Relaxed structures from a DFT study of an adlayer of CH3 on Si-terminated tetragonal WSi2(112)

They can include metastable forms and reference structures, such as a clean host or a free molecule. Learned potentials proposed many of the starting structures, and made any amorphous part.

A slab (C8H24Si60W24), relaxed in rev-vdW-DF2 with the first 48 atoms held:
116
Lattice="12.8777 0 0 -3.2607 9.6582 0 0 0 25" pbc="T T F"
Si 3.079 3.092 6
Si 9.518 3.092 6
Si -0.154 6.311 6
Si 6.285 6.311 6
Si 3.051 9.531 6
Si 9.49 9.531 6
Si 5.51 2.3 6.67
Si 11.949 2.3 6.67
Si 2.276 5.519 6.67
Si 8.715 5.519 6.67
Si -0.957 8.739 6.67
Si 5.482 8.739 6.67
W 1.479 1.485 7.322
W 7.918 1.485 7.322
W 4.685 4.705 7.322
W 11.124 4.705 7.322
W 1.451 7.924 7.322
W 7.89 7.924 7.322
Si 3.887 0.671 7.973
Si 10.326 0.671 7.973
Si 0.654 3.89 7.973
Si 7.093 3.89 7.973
Si 3.86 7.109 7.973
Si 10.299 7.109 7.973
Si 3.085 3.098 8.643
Si 9.524 3.098 8.643
Si -0.148 6.317 8.643
Si 6.29 6.317 8.643
Si 3.057 9.537 8.643
Si 9.496 9.537 8.643
W 5.493 2.283 9.294
W 11.932 2.283 9.294
W 2.26 5.503 9.294
W 8.699 5.503 9.294
W -0.973 8.722 9.294
W 5.465 8.722 9.294
Si 1.462 1.468 9.946
Si 7.901 1.468 9.946
Si 4.668 4.688 9.946
Si 11.107 4.688 9.946
Si 1.435 7.907 9.946
Si 7.874 7.907 9.946
Si 3.893 0.676 10.616
Si 10.332 0.676 10.616
Si 0.66 3.896 10.616
Si 7.099 3.896 10.616
Si 3.866 7.115 10.616
Si 10.304 7.115 10.616
W 3.1 3.113 11.236
W 9.514 3.09 11.223
W -0.141 6.331 11.234
W 9.484 9.527 11.225
W 6.293 6.324 11.25
W 3.063 9.542 11.258
Si 5.521 2.298 11.889
Si 11.944 2.288 11.885
Si 2.275 5.523 11.871
Si 8.732 5.501 11.901
Si 5.491 8.749 11.903
Si -0.994 8.77 11.885
Si 7.955 1.516 12.771
Si 4.662 4.683 12.783
Si 1.416 7.903 12.784
Si 7.924 7.959 12.78
Si 1.327 1.34 13.039
Si 10.997 4.579 12.968
W 3.902 0.695 13.127
W 0.673 3.912 13.116
W 7.115 3.925 13.143
W 3.871 7.126 13.127
W 10.334 7.129 13.149
W 10.368 0.708 13.155
Si 3.01 3.043 13.804
Si -0.196 6.243 13.809
Si 6.249 6.308 13.822
Si 3.023 9.518 13.841
Si 9.333 2.937 14.336
Si 9.371 9.387 14.316
Si 5.452 2.43 14.511
Si 11.928 2.406 14.459
Si 2.3 5.579 14.495
Si 8.732 5.572 14.508
Si -0.833 8.7 14.483
Si 5.503 8.772 14.526
C 9.061 2.558 16.208
C 9.192 9.211 16.227
C -0.661 2.736 16.324
C 5.304 2.382 16.417
H 7.986 2.562 16.428
C 2.312 5.545 16.398
C 8.519 5.704 16.404
C 5.32 8.587 16.423
C -0.521 8.661 16.365
H 9.474 1.572 16.451
H 0.413 2.591 16.522
H -0.89 3.8 16.502
H 9.482 8.204 16.547
H 0.558 8.481 16.504
H 8.154 9.406 16.532
H 8.055 6.675 16.625
H 4.657 7.739 16.644
H 4.31 2.018 16.715
H 3.31 5.231 16.745
H 0.22 0.269 16.755
H 6.059 1.706 16.848
H 5.462 3.389 16.837
H 1.559 4.856 16.808
H 7.863 4.913 16.788
H 2.122 6.559 16.785
H -0.755 9.638 16.816
H 9.543 3.299 16.861
H 9.488 5.661 16.926
H -1.09 7.878 16.886
H 6.293 8.409 16.908
H 4.884 9.499 16.859
H 11.633 2.118 17.014

A slab (C10H30Si60W24), relaxed in rev-vdW-DF2 with the first 48 atoms held:
124
Lattice="12.8777 0 0 -3.2607 9.6582 0 0 0 25" pbc="T T F"
Si 3.079 3.092 6
Si 9.518 3.092 6
Si -0.154 6.311 6
Si 6.285 6.311 6
Si 3.051 9.531 6
Si 9.49 9.531 6
Si 5.51 2.3 6.67
Si 11.949 2.3 6.67
Si 2.276 5.519 6.67
Si 8.715 5.519 6.67
Si -0.957 8.739 6.67
Si 5.482 8.739 6.67
W 1.479 1.485 7.322
W 7.918 1.485 7.322
W 4.685 4.705 7.322
W 11.124 4.705 7.322
W 1.451 7.924 7.322
W 7.89 7.924 7.322
Si 3.887 0.671 7.973
Si 10.326 0.671 7.973
Si 0.654 3.89 7.973
Si 7.093 3.89 7.973
Si 3.86 7.109 7.973
Si 10.299 7.109 7.973
Si 3.085 3.098 8.643
Si 9.524 3.098 8.643
Si -0.148 6.317 8.643
Si 6.29 6.317 8.643
Si 3.057 9.537 8.643
Si 9.496 9.537 8.643
W 5.493 2.283 9.294
W 11.932 2.283 9.294
W 2.26 5.503 9.294
W 8.699 5.503 9.294
W -0.973 8.722 9.294
W 5.465 8.722 9.294
Si 1.462 1.468 9.946
Si 7.901 1.468 9.946
Si 4.668 4.688 9.946
Si 11.107 4.688 9.946
Si 1.435 7.907 9.946
Si 7.874 7.907 9.946
Si 3.893 0.676 10.616
Si 10.332 0.676 10.616
Si 0.66 3.896 10.616
Si 7.099 3.896 10.616
Si 3.866 7.115 10.616
Si 10.304 7.115 10.616
W 3.077 3.09 11.211
W 9.515 3.09 11.211
W -0.154 6.317 11.257
W 6.285 6.317 11.256
W 3.054 9.532 11.251
W 9.493 9.532 11.252
Si 5.514 2.255 11.94
Si 11.952 2.255 11.94
Si 2.283 5.487 11.912
Si 8.722 5.487 11.912
Si -1.004 8.766 11.947
Si 5.434 8.766 11.947
Si 1.533 1.536 12.643
Si 7.972 1.537 12.642
Si 1.43 7.91 12.625
Si 7.868 7.91 12.626
Si 4.642 4.68 12.737
Si 11.081 4.68 12.737
W 0.676 3.928 13.127
W 7.114 3.928 13.126
W 3.937 0.687 13.172
W 10.375 0.688 13.171
W 3.857 7.148 13.154
W 10.296 7.148 13.154
Si 6.262 6.25 13.833
Si -0.177 6.25 13.833
Si 2.702 2.773 14.428
Si 9.139 2.773 14.428
Si 2.624 9.1 14.389
Si 9.064 9.104 14.387
Si 5.231 2.696 14.477
Si 11.667 2.697 14.478
Si 2.438 5.418 14.526
Si 8.88 5.416 14.525
Si -0.739 8.562 14.56
Si 5.703 8.56 14.56
C 2.399 2.217 16.237
C 8.818 2.218 16.234
H 1.421 1.722 16.267
H 7.827 1.749 16.261
C 2.626 9.259 16.297
C 9.06 9.278 16.294
C 5.4 3.071 16.358
C 11.838 3.076 16.356
C 2.218 5.579 16.418
C 8.677 5.581 16.418
H 3.155 1.479 16.529
H 9.555 1.461 16.526
H 4.873 4.021 16.545
H 11.407 4.08 16.512
C -0.745 8.262 16.457
C 5.702 8.252 16.456
H 0.147 0.414 16.583
H 6.608 0.377 16.591
H 0.023 3.138 16.616
H 6.457 3.235 16.593
H 1.928 6.614 16.641
H 8.416 6.623 16.644
H 1.638 9.588 16.643
H 8.065 9.595 16.633
H -1.469 7.468 16.688
H 4.975 7.46 16.686
H 1.435 4.914 16.804
H 7.881 4.936 16.813
H 0.248 7.917 16.776
H 6.695 7.9 16.769
H 2.92 8.336 16.814
H 9.367 8.368 16.824
H 9.621 5.355 16.941
H 4.997 2.308 17.035
H 11.344 2.372 17.035
H 2.4 3.028 16.977
H 8.837 3.027 16.976
H 3.162 5.377 16.95
H 5.458 9.145 17.047
H -0.996 9.157 17.042

A slab (C10H30Si60W24), relaxed in rev-vdW-DF2 with the first 48 atoms held:
124
Lattice="12.8777 0 0 -3.2607 9.6582 0 0 0 25" pbc="T T F"
Si 3.079 3.092 6
Si 9.518 3.092 6
Si -0.154 6.311 6
Si 6.285 6.311 6
Si 3.051 9.531 6
Si 9.49 9.531 6
Si 5.51 2.3 6.67
Si 11.949 2.3 6.67
Si 2.276 5.519 6.67
Si 8.715 5.519 6.67
Si -0.957 8.739 6.67
Si 5.482 8.739 6.67
W 1.479 1.485 7.322
W 7.918 1.485 7.322
W 4.685 4.705 7.322
W 11.124 4.705 7.322
W 1.451 7.924 7.322
W 7.89 7.924 7.322
Si 3.887 0.671 7.973
Si 10.326 0.671 7.973
Si 0.654 3.89 7.973
Si 7.093 3.89 7.973
Si 3.86 7.109 7.973
Si 10.299 7.109 7.973
Si 3.085 3.098 8.643
Si 9.524 3.098 8.643
Si -0.148 6.317 8.643
Si 6.29 6.317 8.643
Si 3.057 9.537 8.643
Si 9.496 9.537 8.643
W 5.493 2.283 9.294
W 11.932 2.283 9.294
W 2.26 5.503 9.294
W 8.699 5.503 9.294
W -0.973 8.722 9.294
W 5.465 8.722 9.294
Si 1.462 1.468 9.946
Si 7.901 1.468 9.946
Si 4.668 4.688 9.946
Si 11.107 4.688 9.946
Si 1.435 7.907 9.946
Si 7.874 7.907 9.946
Si 3.893 0.676 10.616
Si 10.332 0.676 10.616
Si 0.66 3.896 10.616
Si 7.099 3.896 10.616
Si 3.866 7.115 10.616
Si 10.304 7.115 10.616
W 3.079 3.074 11.226
W 9.518 3.074 11.226
W -0.151 6.309 11.282
W 6.288 6.309 11.282
W 3.052 9.551 11.293
W 9.49 9.551 11.293
Si 2.285 5.475 11.91
Si 8.724 5.475 11.91
Si -0.959 8.762 11.899
Si 5.479 8.762 11.899
Si 5.478 2.282 12.031
Si 11.917 2.282 12.031
Si 4.651 4.722 12.542
Si 11.09 4.722 12.543
Si 1.5 1.548 12.741
Si 7.938 1.548 12.74
Si 1.445 7.896 12.735
Si 7.884 7.896 12.735
W 3.881 7.105 13.114
W 10.32 7.106 13.114
W 3.844 0.656 13.195
W 10.283 0.657 13.196
W 0.695 3.959 13.17
W 7.133 3.959 13.17
Si -0.183 6.309 13.846
Si 6.256 6.309 13.846
Si 3.149 9.397 13.812
Si 9.588 9.397 13.812
Si 2.861 2.863 14.447
Si 9.299 2.863 14.447
Si 2.277 5.65 14.524
Si 8.715 5.652 14.524
Si -0.881 8.606 14.543
Si 5.557 8.606 14.543
Si -1.239 3.724 14.758
Si 5.2 3.729 14.759
H 4.326 0.789 15.173
H 10.765 0.788 15.174
C 5.433 0.476 15.26
C 11.871 0.473 15.261
H 5.939 1.369 15.655
H 12.377 1.365 15.659
H 2.139 9.343 16.027
H 8.576 9.339 16.026
H 1.482 1.829 16.251
H 7.917 1.831 16.251
C 2.398 2.437 16.275
C 8.835 2.437 16.275
C 2.139 5.963 16.407
C 8.58 5.963 16.408
C -0.971 8.517 16.453
C 5.468 8.515 16.453
C -1.141 4.153 16.627
C 5.297 4.163 16.628
H 1.993 7.046 16.55
H 8.442 7.046 16.552
H 3.175 1.856 16.799
H 9.61 1.855 16.798
H -1.012 5.238 16.763
H 5.426 5.248 16.763
H -1.46 7.58 16.756
H 4.954 7.59 16.753
H 2.185 3.337 16.869
H 8.623 3.338 16.869
H 1.309 5.429 16.889
H 7.748 5.434 16.889
H 3.079 5.69 16.909
H 9.519 5.684 16.908
H 6.47 8.522 16.91
H 0.029 8.554 16.913
H -1.553 9.358 16.859
H 4.91 9.37 16.863
H -0.242 3.661 17.033
H 6.194 3.67 17.035
H 4.423 3.835 17.204
H 10.864 3.824 17.205

A slab (C10H30Si60W24), relaxed in rev-vdW-DF2 with the first 48 atoms held:
124
Lattice="12.8777 0 0 -3.2607 9.6582 0 0 0 25" pbc="T T F"
Si 3.079 3.092 6
Si 9.518 3.092 6
Si -0.154 6.311 6
Si 6.285 6.311 6
Si 3.051 9.531 6
Si 9.49 9.531 6
Si 5.51 2.3 6.67
Si 11.949 2.3 6.67
Si 2.276 5.519 6.67
Si 8.715 5.519 6.67
Si -0.957 8.739 6.67
Si 5.482 8.739 6.67
W 1.479 1.485 7.322
W 7.918 1.485 7.322
W 4.685 4.705 7.322
W 11.124 4.705 7.322
W 1.451 7.924 7.322
W 7.89 7.924 7.322
Si 3.887 0.671 7.973
Si 10.326 0.671 7.973
Si 0.654 3.89 7.973
Si 7.093 3.89 7.973
Si 3.86 7.109 7.973
Si 10.299 7.109 7.973
Si 3.085 3.098 8.643
Si 9.524 3.098 8.643
Si -0.148 6.317 8.643
Si 6.29 6.317 8.643
Si 3.057 9.537 8.643
Si 9.496 9.537 8.643
W 5.493 2.283 9.294
W 11.932 2.283 9.294
W 2.26 5.503 9.294
W 8.699 5.503 9.294
W -0.973 8.722 9.294
W 5.465 8.722 9.294
Si 1.462 1.468 9.946
Si 7.901 1.468 9.946
Si 4.668 4.688 9.946
Si 11.107 4.688 9.946
Si 1.435 7.907 9.946
Si 7.874 7.907 9.946
Si 3.893 0.676 10.616
Si 10.332 0.676 10.616
Si 0.66 3.896 10.616
Si 7.099 3.896 10.616
Si 3.866 7.115 10.616
Si 10.304 7.115 10.616
W 3.077 3.09 11.211
W 9.516 3.09 11.211
W -0.154 6.317 11.257
W 6.285 6.317 11.256
W 3.054 9.532 11.252
W 9.493 9.532 11.252
Si 5.514 2.255 11.94
Si 11.952 2.255 11.94
Si 2.283 5.487 11.912
Si 8.722 5.487 11.912
Si -1.005 8.767 11.947
Si 5.434 8.766 11.947
Si 1.533 1.537 12.643
Si 7.972 1.537 12.643
Si 1.43 7.91 12.625
Si 7.869 7.91 12.626
Si 4.642 4.68 12.738
Si 11.081 4.68 12.737
W 0.675 3.928 13.126
W 7.115 3.928 13.126
W 3.937 0.687 13.172
W 10.375 0.687 13.172
W 3.857 7.148 13.155
W 10.296 7.148 13.154
Si 6.262 6.25 13.833
Si -0.177 6.25 13.833
Si 2.702 2.774 14.427
Si 9.14 2.773 14.428
Si 2.625 9.101 14.388
Si 9.064 9.102 14.388
Si 5.231 2.696 14.477
Si 11.668 2.696 14.477
Si 2.438 5.418 14.526
Si 8.88 5.416 14.525
Si -0.738 8.562 14.56
Si 5.702 8.56 14.56
C 2.394 2.216 16.235
C 8.825 2.217 16.235
H 1.414 1.726 16.262
H 7.837 1.742 16.264
C 2.625 9.265 16.296
C 9.06 9.272 16.296
C -1.039 3.075 16.356
C 5.4 3.075 16.357
C 2.222 5.579 16.418
C 8.672 5.58 16.418
H 3.146 1.474 16.526
H 9.566 1.465 16.525
H 4.906 4.045 16.532
H 11.387 4.067 16.519
C -0.743 8.26 16.457
C 5.699 8.255 16.457
H 0.15 0.405 16.585
H 6.602 0.388 16.588
H 0.024 3.159 16.61
H 6.46 3.204 16.6
H 1.941 6.617 16.643
H 8.404 6.62 16.643
H 1.635 9.593 16.64
H 8.066 9.591 16.636
H -1.467 7.465 16.688
H 4.971 7.463 16.686
H 1.433 4.921 16.806
H 7.879 4.929 16.811
H 0.25 7.915 16.775
H 6.691 7.902 16.772
H 2.921 8.347 16.817
H 9.365 8.36 16.822
H 3.165 5.368 16.948
H 9.616 5.359 16.943
H 4.965 2.332 17.036
H 11.366 2.357 17.035
H 2.398 3.026 16.976
H 8.841 3.027 16.977
H 5.454 9.148 17.046
H -0.994 9.155 17.043

A slab (C10H30Si60W24), relaxed in rev-vdW-DF2 with the first 48 atoms held:
124
Lattice="12.8777 0 0 -3.2607 9.6582 0 0 0 25" pbc="T T F"
Si 3.079 3.092 6
Si 9.518 3.092 6
Si -0.154 6.311 6
Si 6.285 6.311 6
Si 3.051 9.531 6
Si 9.49 9.531 6
Si 5.51 2.3 6.67
Si 11.949 2.3 6.67
Si 2.276 5.519 6.67
Si 8.715 5.519 6.67
Si -0.957 8.739 6.67
Si 5.482 8.739 6.67
W 1.479 1.485 7.322
W 7.918 1.485 7.322
W 4.685 4.705 7.322
W 11.124 4.705 7.322
W 1.451 7.924 7.322
W 7.89 7.924 7.322
Si 3.887 0.671 7.973
Si 10.326 0.671 7.973
Si 0.654 3.89 7.973
Si 7.093 3.89 7.973
Si 3.86 7.109 7.973
Si 10.299 7.109 7.973
Si 3.085 3.098 8.643
Si 9.524 3.098 8.643
Si -0.148 6.317 8.643
Si 6.29 6.317 8.643
Si 3.057 9.537 8.643
Si 9.496 9.537 8.643
W 5.493 2.283 9.294
W 11.932 2.283 9.294
W 2.26 5.503 9.294
W 8.699 5.503 9.294
W -0.973 8.722 9.294
W 5.465 8.722 9.294
Si 1.462 1.468 9.946
Si 7.901 1.468 9.946
Si 4.668 4.688 9.946
Si 11.107 4.688 9.946
Si 1.435 7.907 9.946
Si 7.874 7.907 9.946
Si 3.893 0.676 10.616
Si 10.332 0.676 10.616
Si 0.66 3.896 10.616
Si 7.099 3.896 10.616
Si 3.866 7.115 10.616
Si 10.304 7.115 10.616
W 3.07 3.092 11.221
W 9.51 3.097 11.215
W -0.159 6.308 11.216
W 6.299 6.319 11.254
W 3.045 9.525 11.27
W 9.507 9.541 11.294
Si 5.48 2.322 11.906
Si 11.912 2.333 11.93
Si 2.246 5.497 11.915
Si 8.728 5.483 11.924
Si 5.49 8.745 11.895
Si -0.959 8.705 12.035
Si 1.515 7.865 12.561
Si 7.942 1.537 12.749
Si 1.539 1.551 12.73
Si 11.144 4.735 12.669
Si 4.615 4.622 12.818
Si 7.846 7.887 12.779
W 3.974 0.694 13.138
W 10.315 0.719 13.134
W 3.908 7.109 13.116
W 7.104 3.909 13.153
W 0.656 3.967 13.17
W 10.295 7.064 13.176
Si 6.236 6.234 13.829
Si 3.102 9.496 13.833
Si 9.328 9.634 13.799
Si 2.872 2.775 14.392
Si -0.397 6.099 14.432
Si 5.586 2.307 14.522
Si 11.792 2.503 14.536
Si 9.29 2.863 14.51
Si 2.525 5.348 14.47
Si 8.841 5.375 14.508
Si 5.564 8.747 14.526
Si 0.512 8.405 14.729
H -2.451 7.56 15.141
C -2.763 8.668 15.224
H -1.859 9.185 15.58
H 9.355 8.64 16.021
C 2.45 2.51 16.251
H -1.555 4.861 16.256
C 2.87 5.601 16.339
C -0.818 5.679 16.269
C 11.996 2.019 16.39
C 5.635 2.088 16.424
C 8.911 2.578 16.374
C 8.48 5.752 16.358
H 8.199 6.813 16.445
C 5.538 8.539 16.432
H 2.35 1.435 16.462
H 0.065 1.479 16.512
H 1.507 3.012 16.494
H 3.876 5.19 16.528
H 2.913 6.678 16.546
H 8.889 1.515 16.642
H 7.952 3.032 16.636
C 0.958 8.484 16.595
H 11.18 1.35 16.692
H 6.544 1.543 16.708
H 7.633 5.152 16.717
H 5.289 7.504 16.708
H 1.968 8.894 16.738
H 4.771 1.517 16.775
H 0.06 5.327 16.829
H -1.262 6.526 16.817
H 3.223 2.915 16.915
H 5.65 3.065 16.935
H 6.52 8.796 16.858
H 4.786 9.202 16.888
H 9.68 3.064 16.992
H 2.162 5.124 17.029
H 9.347 5.573 17.011
H -0.86 2.887 17.066
H 0.883 7.519 17.106
H 0.252 9.184 17.075

A slab (C12H36Si60W24), relaxed in rev-vdW-DF2 with the first 48 atoms held:
132
Lattice="12.8777 0 0 -3.2607 9.6582 0 0 0 25" pbc="T T F"
Si 3.079 3.092 6
Si 9.518 3.092 6
Si -0.154 6.311 6
Si 6.285 6.311 6
Si 3.051 9.531 6
Si 9.49 9.531 6
Si 5.51 2.3 6.67
Si 11.949 2.3 6.67
Si 2.276 5.519 6.67
Si 8.715 5.519 6.67
Si -0.957 8.739 6.67
Si 5.482 8.739 6.67
W 1.479 1.485 7.322
W 7.918 1.485 7.322
W 4.685 4.705 7.322
W 11.124 4.705 7.322
W 1.451 7.924 7.322
W 7.89 7.924 7.322
Si 3.887 0.671 7.973
Si 10.326 0.671 7.973
Si 0.654 3.89 7.973
Si 7.093 3.89 7.973
Si 3.86 7.109 7.973
Si 10.299 7.109 7.973
Si 3.085 3.098 8.643
Si 9.524 3.098 8.643
Si -0.148 6.317 8.643
Si 6.29 6.317 8.643
Si 3.057 9.537 8.643
Si 9.496 9.537 8.643
W 5.493 2.283 9.294
W 11.932 2.283 9.294
W 2.26 5.503 9.294
W 8.699 5.503 9.294
W -0.973 8.722 9.294
W 5.465 8.722 9.294
Si 1.462 1.468 9.946
Si 7.901 1.468 9.946
Si 4.668 4.688 9.946
Si 11.107 4.688 9.946
Si 1.435 7.907 9.946
Si 7.874 7.907 9.946
Si 3.893 0.676 10.616
Si 10.332 0.676 10.616
Si 0.66 3.896 10.616
Si 7.099 3.896 10.616
Si 3.866 7.115 10.616
Si 10.304 7.115 10.616
W 3.065 3.108 11.22
W 9.504 3.107 11.22
W -0.158 6.313 11.218
W 6.281 6.313 11.219
W 3.064 9.512 11.292
W 9.503 9.512 11.292
Si 5.466 2.335 11.918
Si 11.905 2.335 11.919
Si 2.257 5.494 11.949
Si 8.695 5.494 11.95
Si -0.963 8.723 11.97
Si 5.476 8.723 11.97
Si 4.709 4.737 12.623
Si 11.149 4.738 12.622
Si 1.504 7.845 12.648
Si 7.944 7.845 12.648
Si 1.527 1.554 12.745
Si 7.965 1.553 12.748
W 3.906 0.715 13.096
W 10.345 0.715 13.095
W 0.654 3.935 13.157
W 7.092 3.935 13.158
W 3.931 7.07 13.22
W 10.37 7.07 13.22
Si 6.211 0.066 13.784
Si 12.651 0.065 13.783
Si 2.875 2.797 14.468
Si 9.317 2.796 14.469
Si 2.474 5.295 14.504
Si 8.917 5.29 14.503
Si -0.428 5.871 14.477
Si 6.009 5.872 14.477
Si -0.077 8.286 14.492
Si 6.365 8.286 14.492
Si 5.394 2.435 14.556
Si 11.836 2.433 14.556
H 3.776 7.523 15.174
H 10.21 7.523 15.176
C 3.451 8.627 15.238
C 9.889 8.628 15.239
H -2.203 9.111 15.827
H 4.235 9.114 15.826
H 2.546 8.559 15.856
H 8.982 8.564 15.855
C 2.32 2.428 16.273
C 8.757 2.422 16.27
H 4.766 4.697 16.25
H 11.208 4.692 16.25
C -0.807 5.372 16.294
C 5.631 5.372 16.293
H 2.08 1.366 16.399
H 8.506 1.361 16.387
C 5.516 1.949 16.421
C 11.961 1.946 16.419
C 2.393 5.691 16.394
C 8.836 5.689 16.391
C 0.018 8.545 16.415
C 6.459 8.544 16.414
H 1.421 3.005 16.507
H 7.862 3.005 16.508
H 0.006 1.385 16.604
H 6.44 1.393 16.61
H 1.52 6.314 16.612
H 7.96 6.308 16.607
H 4.678 1.292 16.676
H 11.122 1.292 16.678
H 0.032 4.808 16.717
H 6.469 4.803 16.712
H 3.284 6.24 16.716
H 9.724 6.243 16.709
H 0.047 9.613 16.651
H 6.496 9.611 16.652
H 0.932 8.09 16.822
H 7.366 8.079 16.827
H 3.096 2.691 17.006
H 9.533 2.671 17.008
H 2.314 4.79 17.014
H 8.764 4.789 17.013
H -1.056 6.186 16.986
H 5.388 6.186 16.987
H -0.821 8.095 16.961
H 5.612 8.101 16.955
H -0.922 2.809 17.099
H 5.503 2.812 17.101

A slab (C12H36Si60W24), relaxed in rev-vdW-DF2 with the first 48 atoms held:
132
Lattice="12.8777 0 0 -3.2607 9.6582 0 0 0 25" pbc="T T F"
Si 3.079 3.092 6
Si 9.518 3.092 6
Si -0.154 6.311 6
Si 6.285 6.311 6
Si 3.051 9.531 6
Si 9.49 9.531 6
Si 5.51 2.3 6.67
Si 11.949 2.3 6.67
Si 2.276 5.519 6.67
Si 8.715 5.519 6.67
Si -0.957 8.739 6.67
Si 5.482 8.739 6.67
W 1.479 1.485 7.322
W 7.918 1.485 7.322
W 4.685 4.705 7.322
W 11.124 4.705 7.322
W 1.451 7.924 7.322
W 7.89 7.924 7.322
Si 3.887 0.671 7.973
Si 10.326 0.671 7.973
Si 0.654 3.89 7.973
Si 7.093 3.89 7.973
Si 3.86 7.109 7.973
Si 10.299 7.109 7.973
Si 3.085 3.098 8.643
Si 9.524 3.098 8.643
Si -0.148 6.317 8.643
Si 6.29 6.317 8.643
Si 3.057 9.537 8.643
Si 9.496 9.537 8.643
W 5.493 2.283 9.294
W 11.932 2.283 9.294
W 2.26 5.503 9.294
W 8.699 5.503 9.294
W -0.973 8.722 9.294
W 5.465 8.722 9.294
Si 1.462 1.468 9.946
Si 7.901 1.468 9.946
Si 4.668 4.688 9.946
Si 11.107 4.688 9.946
Si 1.435 7.907 9.946
Si 7.874 7.907 9.946
Si 3.893 0.676 10.616
Si 10.332 0.676 10.616
Si 0.66 3.896 10.616
Si 7.099 3.896 10.616
Si 3.866 7.115 10.616
Si 10.304 7.115 10.616
W 3.075 3.094 11.222
W 9.513 3.094 11.222
W 3.036 9.545 11.212
W 9.475 9.545 11.212
W -0.139 6.295 11.308
W 6.3 6.294 11.308
Si -0.999 8.778 11.916
Si 5.44 8.778 11.916
Si 5.491 2.271 11.952
Si 11.93 2.271 11.952
Si 2.274 5.499 11.982
Si 8.713 5.499 11.982
Si 1.502 1.513 12.631
Si 7.941 1.513 12.63
Si 4.749 4.621 12.639
Si 11.187 4.62 12.639
Si 1.492 7.994 12.702
Si 7.931 7.993 12.702
W 3.884 7.158 13.099
W 10.323 7.158 13.099
W 3.88 0.725 13.163
W 10.319 0.725 13.162
W 0.719 3.835 13.21
W 7.158 3.835 13.21
Si -0.257 6.52 13.813
Si 6.182 6.521 13.813
Si 5.744 1.993 14.511
Si 12.182 1.993 14.511
Si 2.83 2.744 14.467
Si 9.268 2.743 14.467
Si 3.286 5.138 14.542
Si 9.724 5.137 14.541
Si 2.783 9.144 14.474
Si 9.222 9.144 14.473
Si -1.122 8.965 14.553
Si 5.317 8.965 14.553
H 0.531 4.26 15.145
H 6.969 4.261 15.146
C 0.297 5.393 15.236
C 6.735 5.393 15.236
H 1.145 5.822 15.776
H 7.583 5.823 15.777
H -0.563 5.353 15.919
H 5.875 5.353 15.92
H 1.37 7.897 16.08
H 7.808 7.898 16.079
C 2.265 8.517 16.208
C 8.704 8.515 16.207
C 2.386 2.533 16.328
C 8.825 2.532 16.328
C 5.648 2.142 16.424
C 12.086 2.141 16.424
H 1.953 1.539 16.467
H 8.392 1.538 16.468
C 3.549 5.341 16.453
C 9.988 5.34 16.452
C -0.961 8.802 16.476
C 5.479 8.8 16.476
H 4.109 6.267 16.633
H 10.549 6.265 16.632
H 3.048 7.885 16.633
H 9.486 7.881 16.63
H 1.648 3.278 16.653
H 8.087 3.277 16.654
H 4.758 1.622 16.79
H 11.197 1.62 16.79
H -0.827 3.185 16.767
H 5.614 3.186 16.766
H -0.805 7.757 16.788
H 5.633 7.755 16.787
H -0.1 9.385 16.817
H 6.341 9.382 16.817
H 0.082 1.674 16.89
H 6.521 1.674 16.891
H 4.1 4.496 16.885
H 10.537 4.495 16.884
H 2.034 9.305 16.934
H 8.476 9.303 16.936
H 3.241 2.612 17.005
H 9.68 2.611 17.005
H 2.603 5.416 17.008
H 9.042 5.416 17.008
H -1.851 9.176 16.999
H 4.591 9.175 17
